Relaxed surfaces of La4Bi2O9 (P1)

Miller indices refer to the conventional cell with roughly a = 5.8 Å, b = 5.9 Å, c = 9.2 Å, alpha = 107.9°, beta = 93.5°, gamma = 91.3°. A slab's termination, or an adsorbate's site, needn't be the most stable one. Unless it was free, the lattice is the bulk crystal's, which may come from another functional.

A (101) slab (6 Bi, 12 La and 27 O atoms), relaxed in r2SCAN with the first 15 atoms held:
45
Lattice="5.8421 0 0 -2.7528 10.9835 0 0 0 28.9461" pbc="T T F"
O 1.475 8.191 12.472
La -0.349 6.528 12.765
La -0.523 2.15 13.574
O 0.906 0.161 13.683
O 3.862 0.298 13.807
O 0.271 4.597 13.861
O -1.504 7.748 14.341
La 2.555 9.373 14.275
Bi 1.991 4.201 15.241
La 2.377 0.5 15.521
O 0.922 2.423 15.516
O 3.738 2.589 15.706
O 0.975 9.486 16.122
O -1.856 9.716 16.419
Bi -0.637 7.959 16.474
La 0.045 10.09 8.223
O 4.632 0.082 8.301
O 1.022 3.754 9.089
O 4.143 3.752 9.101
La -0.342 5.527 9.098
O 0.557 8.014 9.116
La -0.3 1.834 9.575
O 1.698 0.305 9.653
Bi 2.222 7.697 10.564
La 2.593 3.913 10.728
O 1.169 5.92 10.885
O 4.037 6.039 10.984
O 3.976 1.984 11.473
O 1.13 2.174 11.739
Bi 2.405 0.463 11.846
O 1.101 4.772 17.065
La -0.697 2.958 17.399
O 3.459 0.629 18.186
La 2.396 9.862 18.15
O 0.492 1.216 18.26
O 3.777 7.582 18.283
La 2.096 5.949 18.884
O 0.971 8.072 18.861
O 3.792 4.027 19.113
Bi 2.021 0.994 19.602
O -1.536 10.081 19.991
La -0.825 7.887 20.198
O 0.288 5.568 20.334
Bi 4.512 4.496 20.997
O 3.422 6.246 20.974

A (1-12) slab (8 Bi, 16 La and 36 O atoms), relaxed in r2SCAN with the first 24 atoms held:
60
Lattice="8.0645 0 0 -2.5971 11.1102 0 0 0 28.7679" pbc="T T F"
La 7.643 0.046 12.178
Bi 3.295 0.254 12.212
La 5.623 3.295 12.21
La 3.388 7.148 12.161
O 5.284 5.855 12.38
Bi -0.621 6.446 12.448
O 5.546 1.04 12.931
O -0.437 4.435 12.994
O 1.659 1.269 13.144
O 2.97 7.936 14.285
O -0.286 6.817 14.483
O 0.886 10.712 14.495
O 4.966 10.81 14.586
O 5.567 3.276 14.9
La 5.418 0.797 15.191
La 1.571 0.723 15.541
La -0.664 4.577 15.493
La 0.993 8.584 15.509
Bi 4.71 8.792 15.543
O 1.232 3.283 15.712
Bi 3.391 3.875 15.779
O 3.576 1.863 16.326
O -1.103 9.579 16.263
O 3.074 9.808 16.476
O 3.502 4.799 7.932
O -0.474 4.989 8.346
O 3.011 0.502 8.365
O 5.721 8.299 8.439
La 5.403 5.892 8.514
La 3.517 2.568 8.926
Bi -0.557 2.932 8.979
La 1.677 5.863 8.988
O 1.43 8.264 8.951
La -0.42 9.64 8.978
Bi 3.633 8.972 9.1
O 1.451 3.463 9.612
O 5.605 3.66 9.699
O 3.713 6.959 9.743
O -0.497 2.221 11.09
O -1.018 10.304 11.104
O 3.817 9.378 11.158
O 3.52 2.373 11.328
O 1.609 5.773 11.477
La 1.434 3.376 11.998
O -0.828 5.529 17.586
O 3.745 4.374 17.725
O 6.226 1.401 17.84
O 4.939 8.084 17.757
O 0.928 8.145 17.941
O 1.475 0.732 18.192
La -1.3 9.293 18.539
La 4.195 2.285 18.721
La 3.117 9.019 18.819
Bi 0.561 6.3 18.991
Bi -0.264 1.334 19.215
La 5.045 5.859 19.173
O 3.18 7.055 19.727
O 4.869 10.437 19.653
O -1.055 7.264 19.868
O 5.112 3.67 19.971

A (110) slab (6 Bi, 12 La and 27 O atoms), relaxed in r2SCAN with the first 15 atoms held:
45
Lattice="8.4171 0 0 -1.6404 9.1792 0 0 0 26.392" pbc="T T F"
O 2.389 7.66 11.683
La 2.137 0.114 11.944
Bi 4.05 8.921 11.86
O 0.935 2.073 12.098
O 4.307 1.116 12.627
O 4.582 4.487 12.78
O 0.345 4.744 13.009
La 2.644 5.66 13.007
La 6.531 5.755 13.231
O -0.458 7.896 13.509
O 4.39 7.329 13.653
Bi 0.471 2.96 14.183
La 4.58 2.691 14.432
O 6.683 3.745 14.625
O 2.463 3.858 14.709
O 6.742 8.643 7.503
Bi 1.727 0.434 8.008
La 6.75 1.085 8.381
O 0.344 5.56 8.795
O 0.589 1.868 8.889
O 4.586 5.634 8.949
La 6.812 6.572 8.909
La 2.397 6.671 9.409
O 3.965 8.737 9.489
O 6.48 2.741 9.707
O 0.24 8.377 9.66
Bi 4.796 4.075 10.482
La 0.264 3.739 10.571
O 2.394 4.905 10.777
O 6.607 5.277 10.848
O 6.587 6.501 15.534
Bi -0.104 7.665 15.916
La 4.688 8.056 15.875
O 4.997 0.901 16.035
O 0.351 3.204 16.553
O 4.584 3.567 16.784
O 3.541 6.518 16.788
La 6.856 4.506 16.912
O -1.531 8.925 16.913
La 2.343 4.62 17.076
O 0.307 5.996 17.221
Bi 4.66 1.831 17.969
La 0.385 1.642 18.17
O 2.457 2.556 18.405
O 6.704 2.579 18.459
